Relaxed crystal structures

Ti4Ni3Al5 (Amm2), relaxed in PBE:
{"group": "Amm2", "cell": {"a": 8.116, "b": 5.049, "c": 8.486}, "sites": [["Ti", "4c", 0.1785, 0, 0.333], ["Ti", "4c", 0.3108, 0, 0.6534], ["Al", "4c", 0.2431, 0, 0.0097], ["Al", "2a", 0, 0, 0.8136], ["Ni", "4d", 0, 0.2557, 0.0746], ["Ni", "2b", 0.5, 0, 0.1542], ["Al", "4e", 0.5, 0.2561, 0.8969]]}

Sc4TiNi2Si (I4/mcm), relaxed in PBE:
{"group": "I4/mcm", "cell": {"a": 6.465, "c": 14.021}, "sites": [["Sc", "16l", 0.174, 0.674, 0.1425], ["Ti", "4c", 0, 0, 0], ["Ni", "8h", 0.367, 0.867, 0], ["Si", "4a", 0, 0, 0.25]]}

Sc5Ni2Si (I4/mcm), no spin, relaxed in PBE:
{"group": "I4/mcm", "cell": {"a": 6.982, "c": 12.291}, "sites": [["Sc", "16l", 0.1615, 0.6615, 0.1447], ["Sc", "4c", 0, 0, 0], ["Ni", "8h", 0.3715, 0.8715, 0], ["Si", "4a", 0, 0, 0.25]]}

Sc4TiNi2Si (Ima2), relaxed in PBE:
{"group": "Ima2", "cell": {"a": 13.855, "b": 6.341, "c": 6.643}, "sites": [["Sc", "8c", 0.4017, 0.6731, 0.17], ["Sc", "8c", 0.3921, 0.3241, 0.8199], ["Ti", "4b", 0.25, -0.0367, -0.0099], ["Ni", "4b", 0.25, 0.8765, 0.351], ["Si", "4b", 0.25, 0.1194, 0.6155], ["Ni", "4a", 0, 0, -0.0052]]}

Ca2Ti2Ni3Si3 (Pm), relaxed in PBE:
{"group": "Pm", "cell": {"a": 13.487, "b": 3.972, "c": 6.948, "beta": 99.8}, "sites": [["Ca", "1a", 0.622, 0, 0.564], ["Ca", "1b", 0.6256, 0.5, 0.0729], ["Ca", "1b", 0.3616, 0.5, 0.3074], ["Ca", "1a", 0.3585, 0, 0.8154], ["Ti", "1a", 0.882, 0, 0.6856], ["Ti", "1b", 0.877, 0.5, 0.1335], ["Ti", "1a", 0.1069, 0, 0.7093], ["Ti", "1b", 0.1021, 0.5, 0.2583], ["Ni", "1a", 0.9599, 0, 0.3633], ["Ni", "1b", 0.0245, 0.5, 0.8847], ["Ni", "1a", 0.7828, 0, 0.9562], ["Ni", "1b", 0.8024, 0.5, 0.4649], ["Ni", "1b", 0.2002, 0.5, 0.594], ["Ni", "1a", 0.1809, 0, 0.0901], ["Si", "1a", -0.0035, 0, 0.0408], ["Si", "1b", 0.9873, 0.5, 0.5378], ["Si", "1a", 0.7775, 0, 0.2912], ["Si", "1b", 0.7627, 0.5, 0.7776], ["Si", "1b", 0.2069, 0.5, 0.9328], ["Si", "1a", 0.2219, 0, 0.4296]]}

Ca3Ti3Ni4Si4 (P-3m1), relaxed in PBE:
{"group": "P-3m1", "cell": {"a": 3.996, "c": 20.175}, "sites": [["Ti", "1a", 0, 0, 0], ["Ni", "2d", "1/3", "2/3", 0.043], ["Si", "2d", "2/3", "1/3", 0.0826], ["Ti", "2d", "1/3", "2/3", 0.1628], ["Ni", "2d", "2/3", "1/3", 0.1997], ["Si", "2c", 0, 0, 0.2354], ["Ca", "2d", "2/3", "1/3", 0.3374], ["Ca", "1b", 0, 0, 0.5]]}

TiNiSi (F-43m), no spin, relaxed in PBE:
{"group": "F-43m", "cell": {"a": 5.578}, "sites": [["Ti", "4a", 0, 0, 0], ["Si", "4b", 0.5, 0.5, 0.5], ["Ni", "4c", 0.25, 0.25, 0.25]]}
